Relaxed point defects in SrZrO3 (Cmcm)

Each is one defect in a periodic cell, named by the atoms that it adds and removes. Nearby atoms may have rearranged, and its site needn't be the most stable one. Unless it was free, the lattice is the bulk crystal's, which may come from another functional.

One O vacancy (O47Sr16Zr16, charge +1, atomic moments summing to 0.3 μB), loosely relaxed in r2SCAN:
79
Lattice="-8.1759 0 8.2404 -8.1759 0 -8.2404 -8.1759 -8.2667 0" pbc="T T T"
Zr -14.31 -6.201 -8.233
Sr -16.448 -8.124 -6.178
O -13.922 -5.994 -6.182
Sr -12.292 -4.048 -6.179
O -9.806 -1.87 -6.182
O -16.357 -5.937 -4.455
O -12.286 -1.857 -4.548
O -10.453 -4.145 -4.421
O -6.407 -0.001 -4.429
Zr -14.309 -6.202 -4.13
Zr -10.223 -2.077 -4.129
Zr -14.28 -2.044 -4.016
O -14.045 -4.114 -3.874
O -12.261 -6.461 -3.783
O -8.177 -2.327 -3.755
O -9.982 -0.011 -3.823
O -14.69 -6.408 -2.062
O -18.143 -5.868 -2.061
O -9.97 -5.873 -2.058
Sr -12.172 -4.307 -2.064
Sr -16.232 -4.223 -2.073
Sr -8.061 -4.229 -2.051
O -10.61 -2.298 -2.067
O -14.047 -1.666 -2.065
O -5.876 -1.65 -2.06
Sr -8.115 -0.105 -2.096
Sr -3.912 -0.049 -2.086
Sr -12.087 -0.055 -2.024
O -12.266 -6.457 -0.357
O -16.353 -2.314 -0.377
O -20.437 -6.455 -0.336
O -14.059 -4.131 -0.328
O -5.862 -4.113 -0.258
O -8.153 -2.349 -0.266
O -9.963 -0.009 -0.324
O -1.809 -0.01 -0.297
Zr -6.105 -2.047 -0.111
Zr -18.387 -6.207 0.005
Zr -14.305 -6.202 0.006
Zr -10.23 -6.202 0.009
Zr -18.396 -2.076 0.007
Zr -14.319 -2.072 0.021
Zr -10.222 -2.07 -0.004
O -16.347 -5.963 0.347
O -8.18 -5.943 0.339
O -18.628 -4.144 0.298
O -10.487 -4.137 0.3
O -12.272 -1.806 0.335
O -14.581 -0.001 0.305
O -4.11 -1.86 0.416
O -6.367 -0.02 0.355
Sr -20.58 -8.189 2.054
Sr -12.4 -8.18 2.053
Sr -16.452 -8.119 2.062
O -18.646 -6.569 2.059
O -10.463 -6.555 2.06
O -13.916 -5.955 2.062
Sr -16.494 -4.082 2.06
Sr -8.36 -4.066 2.062
Sr -12.339 -3.988 2.062
O -14.565 -2.44 2.057
O -9.87 -1.849 2.056
O -16.346 -5.953 3.783
O -10.487 -4.139 3.815
O -12.272 -1.8 3.777
O -6.365 -0.021 3.756
Zr -18.39 -6.208 4.113
Zr -14.301 -6.2 4.113
Zr -10.23 -6.204 4.112
Zr -14.318 -2.072 4.097
Zr -10.225 -2.069 4.121
O -14.054 -4.13 4.447
O -8.152 -2.358 4.367
O -9.96 -0.009 4.44
O -12.265 -6.466 4.485
O -14.694 -6.412 6.182
Sr -12.165 -4.311 6.175
O -10.608 -2.296 6.182
Sr -8.121 -0.101 6.212
